Relaxed point defects in KNaAl2Si2Te2Se6 (P1)

Each is one defect in a periodic cell, named by the atoms that it adds and removes. Nearby atoms may have rearranged, and its site needn't be the most stable one. Unless it was free, the lattice is the bulk crystal's, which may come from another functional.

Te in place of one K atom (Al8K3Na4Se24Si8Te9, charge +1), loosely relaxed in r2SCAN+rVV10:
56
Lattice="-0.2256 0.2274 12.3241 7.7255 -8.0557 6.1792 8.2306 8.2876 6.1624" pbc="T T T"
Se 2.544 -1.242 3.117
Al 3.819 0.03 4.721
Se 6.649 -5.255 6.122
Se 6.612 3.079 6.11
Se 5.093 -1.263 6.289
Se 2.618 1.338 6.305
K 7.945 0.14 7.513
Si 3.861 0.045 7.709
Al 7.946 -4.053 7.8
Al 7.812 4.238 7.839
Se 2.602 -1.231 9.185
Se 6.631 -2.663 9.251
Se 10.678 -0.936 9.251
Te 5.229 1.462 9.297
Se 9.136 2.959 9.364
Se 6.645 5.564 9.408
Se 9.08 -5.285 9.479
Na 3.872 -3.895 9.978
Na 11.668 -3.762 10.172
Na 11.922 4.433 10.302
Si 7.829 -3.882 10.786
Al 11.921 0.351 10.845
Si 7.91 4.26 10.806
Al 3.759 0.016 10.866
Se 6.417 -4.945 12.248
Te 9.312 -2.519 12.297
Se 6.578 3.119 12.288
Te 9.443 5.569 12.3
Se 13.255 -0.971 12.413
Se 2.338 1.306 12.38
Se 10.768 1.61 12.502
Se 4.885 -1.216 12.564
K 7.856 0.286 13.842
Al 7.725 -3.829 13.917
Si 3.611 0.091 13.935
Si 12.039 0.357 13.926
Al 7.854 4.319 13.93
Se 10.724 -0.908 15.324
Te 4.987 1.661 15.333
Se 8.961 -5.152 15.505
Se 6.461 -2.572 15.54
Te 13.529 1.612 15.473
Se 6.535 5.648 15.455
Se 9.054 3.093 15.626
Na 11.696 -3.697 16.355
Si 7.752 -3.846 16.929
Si 7.723 4.401 16.936
Al 11.869 0.349 17.041
Te 9.273 -2.554 18.446
Se 10.512 1.671 18.509
Te 9.201 5.799 18.511
Te 7.96 8.462 18.451
Se 12.96 -0.946 18.727
K 15.787 0.387 20.04
Si 11.715 0.455 20.026
Te 13.075 1.993 21.495

Te in place of one K atom (Al8K3Na4Se24Si8Te9, charge -3), loosely relaxed in r2SCAN+rVV10:
56
Lattice="-0.2256 0.2274 12.3241 7.7255 -8.0557 6.1792 8.2306 8.2876 6.1624" pbc="T T T"
Se 2.904 -1.134 3.053
Na 3.794 -3.828 4.068
Al 4.054 0.132 4.676
Na 4.509 4.278 4.788
Se 6.136 -4.884 5.976
Se 6.926 2.997 6.018
Se 2.687 1.4 6.201
Se 5.202 -1.157 6.333
Al 7.999 4.466 7.592
Te 7.704 -7.938 7.656
Si 3.93 0.177 7.674
K 7.978 0.173 7.692
Al 7.55 -4.119 7.777
Se 10.705 -1.209 9.137
Se 2.662 -1.006 9.196
Te 5.289 1.674 9.153
Se 9.325 3.115 9.176
Se 6.379 -2.666 9.325
Se 6.578 5.405 9.312
Se 8.625 -5.493 9.383
Si 7.985 4.248 10.639
Si 7.651 -3.944 10.771
Al 11.842 0.057 10.831
Al 3.934 0.237 10.85
Na 4.024 4.235 10.83
Se 6.728 3.029 12.131
Te 9.231 -2.621 12.249
Te 9.503 5.579 12.16
Se 6.285 -4.992 12.324
Se 10.579 1.378 12.341
Se 2.76 1.633 12.342
Se 13.005 -1.242 12.427
Se 5.076 -1.082 12.473
Si 11.798 0.116 13.826
K 7.852 0.197 13.782
Si 3.87 0.323 13.845
Al 8.02 4.166 13.827
K 8.079 8.377 13.798
Al 7.635 -3.836 13.91
Te 13.132 1.618 15.345
Se 9.227 2.753 15.268
Se 6.401 -2.427 15.416
Se 10.561 -1.121 15.353
Te 5.215 1.831 15.365
Se 6.878 5.505 15.392
Se 8.732 -5.133 15.601
Na 11.634 4.382 16.139
Si 7.481 -3.74 16.943
Si 8.32 4.326 16.914
Al 11.669 0.278 16.967
Te 9.03 -2.583 18.536
Te 8.991 6.506 18.506
Se 12.936 -0.999 18.581
Se 10.438 1.577 18.552
Si 11.694 0.307 19.982
Te 13.049 1.756 21.536

Te in place of one Na atom (Al8K4Na3Se24Si8Te9, charge +1), loosely relaxed in r2SCAN+rVV10:
56
Lattice="-0.2256 0.2274 12.3241 7.7255 -8.0557 6.1792 8.2306 8.2876 6.1624" pbc="T T T"
Se 2.663 -1.227 3.065
Na 3.851 -3.99 4.494
Al 3.767 0.042 4.775
Se 6.524 -5.086 6.091
Se 6.643 2.968 6.171
Se 5.088 -1.216 6.304
Se 2.623 1.414 6.304
K 7.963 0.169 7.634
Al 7.835 -3.873 7.688
Si 3.864 0.116 7.72
Al 7.992 4.189 7.746
Se 2.612 -1.132 9.207
Se 10.764 -1.118 9.187
Se 9.137 -5.164 9.319
Se 6.628 -2.607 9.319
Te 5.238 1.558 9.262
Se 6.749 5.529 9.305
Se 9.257 2.961 9.373
Na 3.711 -3.802 10.548
Si 7.887 -3.816 10.801
Si 7.973 4.255 10.757
Al 11.965 0.148 10.89
Al 3.763 0.163 10.872
Se 6.497 -4.993 12.185
Se 6.566 3.123 12.19
Te 9.417 -2.599 12.321
Te 9.451 5.557 12.325
Se 2.484 1.49 12.406
Se 10.658 1.511 12.351
Se 4.925 -1.151 12.513
Se 13.124 -1.105 12.531
K 7.833 0.244 13.646
K 7.598 -7.875 13.802
Si 3.656 0.187 13.842
Si 11.88 0.288 13.85
K 15.886 0.27 13.787
Al 7.727 -3.813 13.894
Al 7.849 4.223 13.879
Se 10.592 -0.903 15.347
Se 6.38 -2.538 15.429
Te 5.09 1.65 15.424
Te 13.215 1.801 15.373
Te 3.836 4.299 15.362
Se 6.443 5.479 15.447
Se 8.895 -5.108 15.547
Se 8.975 2.945 15.554
Na 11.706 -3.639 16.493
Si 7.639 -3.762 16.899
Al 11.795 0.345 17.006
Si 7.732 4.235 16.976
Te 9.162 -2.396 18.349
Te 9.251 5.695 18.329
Se 13.026 -0.956 18.601
Se 10.527 1.631 18.572
Si 11.795 0.372 19.985
Te 13.126 1.82 21.547

Te in place of one Na atom (Al8K4Na3Se24Si8Te9, charge +3), loosely relaxed in r2SCAN+rVV10:
56
Lattice="-0.2256 0.2274 12.3241 7.7255 -8.0557 6.1792 8.2306 8.2876 6.1624" pbc="T T T"
Se 2.684 -1.213 3.02
Te 4.068 4.073 3.087
Na 3.881 -3.875 4.425
Al 3.769 0.027 4.759
Se 6.529 -5.055 6.102
Se 6.65 2.992 6.148
Se 5.057 -1.249 6.3
Se 2.54 1.334 6.291
K 7.938 0.157 7.624
Al 7.865 -3.87 7.697
Si 3.829 0.083 7.713
Al 7.981 4.192 7.754
Se 2.595 -1.12 9.235
Se 10.733 -1.082 9.199
Te 5.202 1.581 9.198
Se 9.156 -5.199 9.324
Se 6.721 5.509 9.314
Se 6.654 -2.635 9.357
Se 9.209 2.92 9.373
Na 3.692 -3.783 10.409
Si 7.903 -3.879 10.805
Si 7.948 4.234 10.758
Al 3.77 0.201 10.864
Al 11.924 0.181 10.893
Se 6.521 -5.041 12.198
Se 6.582 3.098 12.21
Te 9.465 -2.648 12.314
Te 9.465 5.556 12.28
Se 2.508 1.532 12.405
Se 10.625 1.504 12.398
Se 4.954 -1.109 12.491
Se 13.115 -1.097 12.494
K 7.856 0.219 13.722
Si 3.684 0.218 13.823
K 15.9 0.276 13.776
Al 7.729 -3.843 13.904
Si 11.892 0.281 13.856
Al 7.856 4.238 13.872
K 8.07 8.407 13.901
Se 6.413 -2.529 15.434
Se 10.624 -0.921 15.351
Te 5.073 1.702 15.449
Te 13.225 1.786 15.389
Se 9.02 2.987 15.546
Se 6.465 5.5 15.451
Se 8.888 -5.123 15.568
Na 11.657 -3.643 16.394
Si 7.658 -3.746 16.921
Al 11.801 0.335 17.025
Si 7.764 4.265 16.971
Te 9.215 -2.401 18.358
Te 9.3 5.679 18.357
Se 12.999 -0.969 18.636
Se 10.512 1.635 18.567
Si 11.762 0.38 19.992
Te 13.062 1.877 21.548

Te in place of one Na atom (Al8K4Na3Se24Si8Te9, charge -3), loosely relaxed in r2SCAN+rVV10:
56
Lattice="-0.2256 0.2274 12.3241 7.7255 -8.0557 6.1792 8.2306 8.2876 6.1624" pbc="T T T"
K 0.117 0.108 1.537
Se 2.816 -1.223 2.875
Na 3.776 -3.722 4.283
Al 3.793 0.244 4.498
Te 3.987 4.08 5.096
Se 6.427 -5.15 6.006
Se 5.126 -1.078 6.078
Se 7.14 2.763 6.089
Se 2.272 1.069 6.172
Si 3.74 0.022 7.516
Al 7.701 -4.004 7.701
Al 8.193 4.109 7.711
K 8.06 0.054 7.883
Te 5.109 1.566 8.993
Se 2.634 -1.275 9.066
Se 10.993 -1.308 9.144
Se 6.418 -2.641 9.182
Se 6.752 5.354 9.198
Se 8.937 -5.178 9.341
Se 9.352 2.893 9.426
Na 3.819 4.026 10.616
Si 7.676 -3.842 10.7
Na 3.843 -3.744 10.723
Al 3.836 0.03 10.709
Si 7.989 4.201 10.731
Al 11.949 0.106 10.818
Se 6.35 -5.052 12.176
Te 8.96 -2.315 12.247
Se 5.036 -1.361 12.167
Se 2.679 1.405 12.24
Se 6.642 3.124 12.243
Te 9.443 5.638 12.165
Se 10.548 1.373 12.322
Se 13.277 -0.918 12.514
Al 7.508 -3.736 13.823
Si 4.125 0.231 13.765
Si 11.885 0.297 13.823
Al 7.982 4.326 13.878
K 7.589 0.385 14.093
K 8.011 8.359 14.061
Se 10.673 -0.982 15.328
Te 13.177 1.834 15.336
Se 8.775 -5.042 15.426
Se 9.27 3.037 15.44
Se 6.251 -2.502 15.462
Se 6.762 5.582 15.48
Te 4.716 2.42 15.57
Si 7.542 -3.774 16.867
Si 8.014 4.291 16.9
Al 11.8 0.35 16.974
Te 9.08 -2.481 18.372
Te 9.445 5.735 18.398
Se 10.482 1.619 18.493
Se 13.053 -0.886 18.571
Si 11.737 0.389 19.98
Te 13.013 1.945 21.519

Te in place of one Na atom (Al8K4Na3Se24Si8Te9, charge -2, atomic moments summing to 0.6 μB), loosely relaxed in r2SCAN+rVV10:
56
Lattice="-0.2256 0.2274 12.3241 7.7255 -8.0557 6.1792 8.2306 8.2876 6.1624" pbc="T T T"
K 0.052 0.058 1.53
Se 2.829 -1.275 2.836
Na 3.829 -3.753 4.334
Al 3.741 0.166 4.52
Te 4.293 3.881 5.418
Se 6.445 -5.129 6.019
Se 7.181 2.806 6.019
Se 5.096 -1.084 6.108
Se 2.183 1.005 6.142
Si 3.705 0.054 7.519
Al 7.732 -3.978 7.697
Al 8.222 4.155 7.676
K 7.954 0.097 7.806
Te 5.049 1.656 8.947
Se 2.672 -1.267 9.093
Se 6.765 5.386 9.148
Se 6.473 -2.634 9.223
Se 10.793 -1.142 9.153
Se 8.921 -5.23 9.321
Se 9.333 2.892 9.378
Si 7.711 -3.886 10.706
Na 3.903 -3.72 10.726
Al 3.863 0.101 10.689
Si 7.982 4.207 10.681
Al 11.863 0.185 10.837
Na 3.862 4.02 10.814
Te 9.43 5.634 12.125
Se 6.362 -5.041 12.188
Te 9.095 -2.446 12.229
Se 5.124 -1.197 12.215
Se 2.607 1.404 12.22
Se 6.63 3.117 12.189
Se 10.522 1.47 12.356
Se 13.165 -0.923 12.494
Si 4.018 0.268 13.747
Al 7.582 -3.788 13.837
Si 11.846 0.341 13.836
Al 7.971 4.314 13.824
K 7.644 0.353 14.018
K 8.005 8.314 14.139
Se 10.631 -0.943 15.326
Se 6.311 -2.512 15.43
Te 13.185 1.821 15.375
Se 9.295 3.059 15.384
Se 6.722 5.547 15.428
Se 8.81 -5.079 15.462
Te 4.707 2.241 15.509
Si 8.063 4.334 16.825
Si 7.574 -3.776 16.868
Al 11.778 0.342 16.992
Te 9.469 5.769 18.344
Te 9.085 -2.448 18.373
Se 10.461 1.606 18.529
Se 13.007 -0.915 18.609
Si 11.719 0.388 19.996
Te 13.013 1.925 21.522

Te in place of one Al atom (Al7K4Na4Se24Si8Te9, charge +3), loosely relaxed in r2SCAN+rVV10:
56
Lattice="-0.2256 0.2274 12.3241 7.7255 -8.0557 6.1792 8.2306 8.2876 6.1624" pbc="T T T"
Se 2.758 -1.09 3.13
Na 4.032 -3.963 3.875
Al 4.085 0.119 4.739
Se 6.747 3.064 6.048
Se 6.462 -5.104 6.115
Se 5.222 -1.401 6.246
Se 2.964 1.423 6.496
K -0.044 0.23 7.476
Al 8.088 4.254 7.63
Si 3.982 -0.23 7.67
K 7.99 0.186 7.734
Al 7.788 -3.975 7.787
Se 9.466 3.01 9.145
Se 2.671 -1.262 9.183
Se 10.712 -1.118 9.189
Te 5 1.88 9.207
Se 6.672 5.406 9.171
Se 9.008 -5.262 9.42
Se 6.574 -2.615 9.364
Si 7.877 3.965 10.425
Na 11.713 -3.716 10.497
Si 7.803 -3.906 10.806
Na 4.101 -3.743 10.809
Al 3.555 0.243 10.862
Al 11.858 0.177 10.866
Se 6.554 2.278 11.33
Te 9.167 5.266 12.2
Se 6.423 -5.029 12.269
Te 9.332 -2.63 12.325
Se 4.929 -0.959 12.412
Se 10.582 1.508 12.378
Se 2.403 1.575 12.43
Se 13.055 -1.114 12.491
K 7.85 0.139 13.83
Si 11.827 0.283 13.85
K 15.862 0.28 13.845
Al 7.7 -3.862 13.939
Si 3.705 0.347 13.858
Te 7.179 4.371 13.859
Te 5.145 1.805 15.344
Se 10.57 -0.931 15.361
Te 13.171 1.771 15.376
Se 8.91 3.197 15.406
Se 6.41 -2.52 15.454
Se 8.859 -5.132 15.609
Se 6.661 6.001 15.756
Na 11.382 -3.491 16.603
Si 7.604 -3.774 16.978
Al 11.823 0.278 17.005
Si 7.893 4.476 17.028
Te 9.511 5.746 18.396
Te 9.083 -2.402 18.466
Se 13.034 -1.052 18.642
Se 10.584 1.583 18.556
Si 11.78 0.309 20.039
Te 13.192 1.723 21.565

Te in place of one Al atom (Al7K4Na4Se24Si8Te9, charge +1), loosely relaxed in r2SCAN+rVV10:
56
Lattice="-0.2256 0.2274 12.3241 7.7255 -8.0557 6.1792 8.2306 8.2876 6.1624" pbc="T T T"
Se 2.728 -1.21 2.958
Na 3.993 -3.863 4.173
Al 3.885 0.059 4.631
Se 6.488 -5.117 6.062
Se 6.783 3.006 6.098
Se 5.025 -1.319 6.221
Se 2.587 1.331 6.162
Si 3.809 0.041 7.607
K 7.962 0.077 7.591
Al 7.807 -3.981 7.726
Al 8.125 4.159 7.711
Te 5.205 1.539 9.066
Se 2.589 -1.155 9.156
Se 10.7 -1.112 9.246
Se 6.772 5.458 9.193
Se 6.554 -2.638 9.276
Se 9.392 2.912 9.312
Se 8.998 -5.261 9.366
Na 11.776 -3.813 10.594
Na 4.008 -3.688 10.622
Si 7.962 4.113 10.588
Si 7.771 -3.911 10.744
Al 3.782 0.175 10.777
Al 11.842 0.193 10.924
Se 6.593 2.771 11.804
Se 6.382 -4.997 12.229
Te 9.321 5.562 12.188
Te 9.276 -2.591 12.261
Se 2.524 1.493 12.322
Se 5.03 -1.066 12.411
Se 13.045 -1.082 12.549
Se 10.59 1.529 12.455
K 15.918 0.266 13.74
K 7.588 -7.815 13.827
K 7.852 0.215 13.807
Si 3.759 0.256 13.782
Te 7.271 4.536 13.837
Al 7.681 -3.845 13.895
Si 11.814 0.272 13.918
Te 5.12 1.727 15.33
Se 10.581 -0.99 15.411
Te 13.2 1.727 15.43
Se 8.873 3.236 15.418
Se 8.876 -5.14 15.519
Se 6.43 -2.519 15.453
Se 6.613 6.084 16.001
Na 11.63 -3.785 16.393
Si 7.651 -3.798 16.92
Al 11.819 0.241 17.054
Si 7.858 4.511 17.064
Te 9.195 -2.513 18.417
Te 9.569 5.625 18.465
Se 10.54 1.551 18.571
Se 13.024 -1.03 18.719
Si 11.741 0.32 20.079
Te 13.085 1.807 21.591

Te in place of one Si atom (Al8K4Na4Se24Si7Te9, charge +2), relaxed in r2SCAN+rVV10:
56
Lattice="-0.2256 0.2274 12.3241 7.7255 -8.0557 6.1792 8.2306 8.2876 6.1624" pbc="T T T"
Se 2.736 -1.235 3.007
Na 3.762 -3.853 4.424
Na 4.339 4.035 4.391
Al 3.918 0.031 4.672
Se 6.617 -5.147 5.833
Se 6.729 3.075 6.118
Se 2.655 1.394 6.172
Se 5.079 -1.244 6.34
Al 7.826 -4.045 7.648
K 7.882 0.177 7.567
K 8.211 8.258 7.57
Si 3.855 0.161 7.681
Al 8.05 4.228 7.775
Se 6.579 -2.714 9.223
Se 2.559 -1.02 9.181
Te 5.222 1.638 9.2
Se 8.946 -5.415 9.272
Se 9.262 2.94 9.396
Se 6.788 5.546 9.355
Se 10.208 -1.487 9.902
Na 3.644 -3.676 10.2
Si 7.739 -4.072 10.637
Na 4.174 4.427 10.576
Al 3.792 0.214 10.838
Si 8.019 4.257 10.803
Al 11.731 0.008 11.052
Te 9.436 -2.785 12.106
Se 6.283 -4.981 12.165
Se 6.63 3.146 12.258
Te 9.505 5.596 12.316
Se 4.995 -1.123 12.417
Se 2.547 1.509 12.4
Se 10.595 1.53 12.451
Se 13.063 -1.183 12.596
K 7.84 0.275 13.68
K 7.618 -7.829 13.805
Al 7.308 -3.677 13.846
Si 3.773 0.214 13.833
Si 11.829 0.25 13.879
Al 7.905 4.316 13.929
Se 8.894 -4.81 15.221
Te 13.229 1.82 15.245
Se 10.549 -0.954 15.355
Te 5.187 1.629 15.367
Se 6.301 -2.338 15.481
Se 6.629 5.647 15.47
Se 9.107 3.041 15.587
Si 7.695 -3.627 16.787
Al 11.802 0.404 16.839
Si 7.869 4.399 16.956
Se 13.166 -0.945 18.319
Te 9.207 -2.451 18.424
Se 10.506 1.727 18.374
Te 9.425 5.681 18.437
Te 11.558 0.084 20.001
Te 13.016 1.658 21.729

Te in place of one Si atom (Al8K4Na4Se24Si7Te9, charge +1, atomic moments summing to 0.6 μB), relaxed in r2SCAN+rVV10:
56
Lattice="-0.2256 0.2274 12.3241 7.7255 -8.0557 6.1792 8.2306 8.2876 6.1624" pbc="T T T"
Se 2.727 -1.215 3.012
Na 3.823 -3.849 4.375
Na 4.153 4.111 4.46
Al 3.91 0.059 4.672
Se 6.507 -5.117 5.976
Se 6.73 3.062 6.071
Se 2.65 1.405 6.191
Se 5.103 -1.213 6.315
K 7.907 0.167 7.613
K 8.204 8.298 7.599
Al 7.777 -4.002 7.731
Si 3.867 0.16 7.673
Al 8.062 4.207 7.72
Se 2.584 -1.041 9.169
Te 5.222 1.633 9.203
Se 6.499 -2.683 9.274
Se 9.278 2.936 9.349
Se 6.793 5.518 9.285
Se 8.929 -5.326 9.356
Se 10.344 -1.302 9.649
Na 3.669 -3.71 10.243
Si 7.704 -3.976 10.733
Si 8.025 4.251 10.749
Al 3.783 0.213 10.842
Al 11.753 0.089 10.988
Se 6.307 -5.009 12.237
Te 9.262 -2.672 12.228
Se 6.646 3.135 12.212
Te 9.513 5.583 12.271
Se 4.979 -1.106 12.438
Se 2.521 1.512 12.392
Se 10.561 1.531 12.427
Se 13.058 -1.14 12.542
K 7.806 0.245 13.724
K 7.617 -7.863 13.773
Si 3.756 0.237 13.834
Si 11.811 0.258 13.849
Al 7.555 -3.826 13.9
Al 7.906 4.312 13.886
Te 13.202 1.825 15.243
Se 10.545 -0.967 15.324
Te 5.142 1.688 15.362
Se 6.609 5.632 15.419
Se 8.879 -5.055 15.472
Se 6.366 -2.475 15.464
Se 9.108 3.048 15.55
Na 11.848 -3.608 16.726
Al 11.824 0.351 16.833
Si 7.656 -3.737 16.874
Si 7.856 4.399 16.908
Se 13.281 -1.009 18.168
Se 10.52 1.649 18.385
Te 9.405 5.698 18.388
Te 9.157 -2.468 18.456
Te 11.708 0.058 20.009
Te 13.106 1.745 21.745

K in place of one Se atom (Al8K5Na4Se23Si8Te8, charge +1), relaxed in r2SCAN+rVV10:
56
Lattice="-0.2256 0.2274 12.3241 7.7255 -8.0557 6.1792 8.2306 8.2876 6.1624" pbc="T T T"
Se 2.673 -1.181 2.978
Al 3.878 0.036 4.671
Se 6.755 3.017 6.025
Se 6.375 -5.181 6.093
Se 2.615 1.426 6.163
Se 4.992 -1.267 6.315
Na 4.156 4.15 7.05
K 8.203 8.301 7.414
K 7.825 0.174 7.499
Si 3.782 0.13 7.662
Al 8.059 4.171 7.697
Al 7.418 -3.902 7.87
Se 10.495 -0.925 9.146
Se 2.501 -1.009 9.188
Te 5.165 1.645 9.154
Se 6.724 5.478 9.221
Se 6.213 -2.472 9.341
Se 9.21 2.879 9.344
Na 11.974 4.332 10.28
Si 7.636 -4.005 10.395
Si 7.961 4.234 10.701
Al 3.75 0.219 10.831
Al 11.84 0.177 10.798
Na 4.014 4.319 10.841
Te 9.19 -2.716 12.012
Se 6.39 -5.109 12.054
Se 6.602 3.132 12.204
Te 9.489 5.562 12.179
Se 13.081 -1.162 12.363
Se 4.961 -1.141 12.384
Se 10.659 1.486 12.398
Se 2.623 1.585 12.462
K 7.883 0.156 13.598
Al 7.63 -3.922 13.766
Si 11.879 0.168 13.802
Al 7.93 4.308 13.849
Si 3.825 0.192 13.851
Se 10.607 -1.123 15.242
Se 6.36 -2.633 15.385
Te 5.311 1.488 15.418
Te 13.257 1.567 15.378
Se 6.663 5.64 15.392
Se 8.829 -5.157 15.491
Se 9.11 3.011 15.475
Na 11.985 4.36 16.75
Si 7.878 4.364 16.847
Si 7.539 -3.888 16.897
Al 11.722 0.175 16.953
Se 10.45 1.577 18.406
Te 9.403 5.661 18.369
Te 8.937 -2.546 18.524
Se 12.834 -1.104 18.655
K 15.751 0.355 19.825
Si 11.618 0.374 19.949
K 11.249 -3.741 21.002
Te 13.052 1.798 21.449

K in place of one Se atom (Al8K5Na4Se23Si8Te8, charge +3), relaxed in r2SCAN+rVV10:
56
Lattice="-0.2256 0.2274 12.3241 7.7255 -8.0557 6.1792 8.2306 8.2876 6.1624" pbc="T T T"
Se 2.662 -1.206 3.02
Al 3.856 0.004 4.666
Se 6.026 -5.04 5.863
Se 6.854 2.999 6.088
Se 2.681 1.34 6.267
Se 5.23 -1.107 6.39
Na 4.244 3.972 6.799
Al 6.565 -3.127 7.136
K 7.999 0.356 7.665
Al 8.149 4.217 7.725
Si 3.879 0.163 7.824
Se 10.554 -1.061 9.095
Se 2.631 -1.065 9.259
Te 5.245 1.673 9.278
Se 6.882 5.574 9.252
Se 5.93 -2.729 9.415
Se 9.301 2.924 9.374
Na 11.962 4.28 10.013
Na 4.313 4.559 10.531
Si 8.079 4.297 10.741
Al 11.818 0.089 10.782
Al 3.798 0.234 10.926
Si 7.187 -3.667 10.983
Te 9.106 -2.661 12.048
Se 6.669 3.198 12.2
Se 6.223 -5.155 12.274
Te 9.645 5.54 12.259
Se 13.004 -1.282 12.365
Se 10.598 1.377 12.363
Se 4.997 -1.107 12.48
Se 2.619 1.581 12.507
K 15.862 0.292 13.414
K 7.852 0.254 13.741
Si 11.821 0.086 13.784
K 8.097 8.289 13.804
Al 7.638 -3.961 13.909
Si 3.817 0.216 13.92
Al 8 4.326 13.875
Se 6.363 -2.535 15.306
Se 10.56 -1.182 15.26
Te 13.231 1.523 15.302
Se 6.712 5.636 15.426
Te 5.257 1.549 15.503
Se 9.088 2.95 15.5
Se 8.799 -5.177 15.591
Na 11.63 4.025 16.661
Si 7.434 -3.835 16.852
Al 11.725 0.144 16.914
Si 7.92 4.357 16.879
Se 10.49 1.539 18.404
Te 9.471 5.679 18.359
Te 8.732 -2.487 18.547
Se 12.892 -1.127 18.588
Si 11.659 0.298 19.919
K 11.529 -3.703 20.46
Te 13.058 1.709 21.453

K in place of one Se atom (Al8K5Na4Se23Si8Te8, charge -1), relaxed in r2SCAN+rVV10:
56
Lattice="-0.2256 0.2274 12.3241 7.7255 -8.0557 6.1792 8.2306 8.2876 6.1624" pbc="T T T"
K 0.064 0.019 1.513
Se 2.791 -1.231 3.006
Al 3.956 -0.019 4.724
Se 6.661 -5.188 6.031
Se 2.738 1.39 6.236
Se 6.711 2.795 6.207
Se 5.103 -1.319 6.368
Na 4.26 4.013 6.957
K 7.949 0.139 7.559
Al 8.008 4.173 7.609
Al 7.903 -3.991 7.701
Si 3.937 0.108 7.736
Se 10.686 -0.912 9.122
Se 6.625 -2.69 9.248
Se 2.59 -1.043 9.213
Se 6.767 5.544 9.212
Se 9.139 -5.251 9.328
Te 5.327 1.582 9.294
Se 9.215 2.955 9.313
Na 11.929 4.333 10.091
Si 7.87 -3.934 10.703
Si 8.026 4.329 10.725
Na 4.239 4.367 10.698
Al 11.952 0.265 10.79
Al 3.811 0.187 10.885
Te 9.731 5.565 12.073
Se 6.534 -5.045 12.196
Te 9.321 -2.521 12.197
Se 6.612 3.311 12.206
Se 10.719 1.601 12.317
Se 5.023 -1.167 12.442
Se 13.154 -1.043 12.398
Se 2.686 1.572 12.479
K 7.903 0.44 13.545
K 8.177 8.333 13.64
Si 11.906 0.311 13.779
Al 7.771 -3.836 13.86
Si 3.895 0.204 13.88
Al 7.922 4.748 14.009
K 4.376 4.643 14.595
Se 10.643 -0.952 15.252
Te 13.239 1.792 15.331
Se 6.495 -2.567 15.438
Se 9.03 -5.114 15.467
Te 5.341 1.497 15.483
Se 8.971 3.03 15.472
Na 11.39 4.393 16.405
Si 7.38 4.435 16.616
Si 7.755 -3.828 16.867
Al 11.76 0.363 16.928
Te 9.084 5.793 18.178
Te 9.237 -2.446 18.366
Se 10.48 1.699 18.436
Se 12.984 -0.896 18.577
Si 11.731 0.496 19.919
Te 13.197 1.868 21.444

K in place of one Se atom (Al8K5Na4Se23Si8Te8, charge -3), loosely relaxed in r2SCAN+rVV10:
56
Lattice="-0.2256 0.2274 12.3241 7.7255 -8.0557 6.1792 8.2306 8.2876 6.1624" pbc="T T T"
Se 2.69 -1.105 3.124
Al 3.918 0.165 4.763
Na 4.222 3.962 5.397
Se 6.35 -5.136 6.128
Se 2.615 1.446 6.333
Se 6.723 2.766 6.344
Se 5.123 -1.123 6.37
Al 7.995 4.183 7.713
Al 7.655 -4.006 7.816
K 7.894 0.138 7.791
Si 3.909 0.213 7.804
Se 10.573 -1.145 9.048
Se 2.687 -1.081 9.27
Se 6.856 5.63 9.328
Se 6.437 -2.633 9.357
Te 5.232 1.719 9.386
Se 9.238 2.967 9.397
Se 8.853 -5.286 9.459
Na 11.955 4.2 10.496
Al 11.934 -0.061 10.718
Si 7.627 -3.909 10.836
Si 8.072 4.322 10.82
Al 3.774 0.251 10.957
Se 13.387 -1.63 11.568
Te 9.754 5.547 12.232
Te 9.164 -2.582 12.32
Se 6.65 3.289 12.267
Se 6.268 -4.964 12.356
Se 10.895 1.146 12.43
Se 2.422 1.543 12.458
Se 4.993 -0.955 12.621
K 15.634 0.172 13.549
Si 12.308 -0.209 13.852
K 7.979 0.378 13.869
Al 7.614 -3.873 13.998
Si 3.701 0.381 13.953
Al 7.932 4.563 14.12
Se 10.608 -1.2 15.421
Se 6.352 -2.53 15.543
Te 5.072 1.886 15.45
Te 13.153 1.9 15.544
Se 9.13 2.884 15.528
Se 8.727 -5.237 15.618
K 7.686 7.672 15.596
Na 11.502 4.217 16.679
Si 7.554 4.28 16.688
Al 11.693 0.291 16.907
Si 7.549 -3.838 16.993
Na 11.96 -3.425 16.966
K 15.741 0.378 17.401
Te 9.253 5.674 18.312
Se 10.3 1.521 18.426
Te 9.048 -2.539 18.515
Se 12.932 -0.949 18.635
Si 11.56 0.361 19.922
Te 12.909 1.89 21.391

K in place of one Se atom (Al8K5Na4Se23Si8Te8, charge +2, atomic moments summing to 0.5 μB), relaxed in r2SCAN+rVV10:
56
Lattice="-0.2256 0.2274 12.3241 7.7255 -8.0557 6.1792 8.2306 8.2876 6.1624" pbc="T T T"
Se 2.66 -1.18 3.015
Al 3.878 0.012 4.665
Se 6 -5.028 5.878
Se 6.839 3.011 6.092
Se 2.674 1.346 6.24
Se 5.192 -1.125 6.395
Na 4.159 4.04 6.687
Al 6.549 -3.147 7.213
K 7.641 -7.937 7.272
K 7.968 0.322 7.705
Al 8.128 4.221 7.736
Si 3.847 0.159 7.806
Se 10.547 -1.06 9.142
Se 2.582 -1.044 9.249
Te 5.207 1.682 9.257
Se 6.866 5.569 9.274
Se 9.294 2.928 9.379
Se 6.09 -2.711 9.474
Na 11.996 4.3 10.001
Si 7.514 -4.092 10.673
Al 11.824 0.099 10.813
Si 8.072 4.293 10.755
Al 3.774 0.234 10.908
Te 9.111 -2.726 12.084
Se 6.242 -5.176 12.246
Se 6.675 3.191 12.222
Te 9.637 5.544 12.261
Se 13.058 -1.232 12.394
Se 10.619 1.401 12.397
Se 4.975 -1.112 12.455
Se 2.613 1.6 12.496
K 7.864 0.193 13.695
K 8.054 8.35 13.709
Al 7.572 -3.943 13.838
Si 11.847 0.109 13.815
Si 3.816 0.22 13.894
Al 8.011 4.325 13.892
Se 6.307 -2.528 15.305
Se 10.572 -1.151 15.28
Te 13.247 1.529 15.353
Se 6.715 5.637 15.43
Te 5.27 1.546 15.477
Se 9.131 2.98 15.522
Se 8.731 -5.16 15.576
Na 11.973 -3.51 16.676
Si 7.389 -3.822 16.84
Na 11.802 4.112 16.761
Si 7.925 4.364 16.889
Al 11.723 0.157 16.95
Se 10.476 1.538 18.441
Te 9.453 5.692 18.383
Te 8.698 -2.482 18.529
Se 12.86 -1.145 18.621
Si 11.644 0.296 19.959
K 11.472 -3.705 20.481
Te 13.055 1.707 21.475
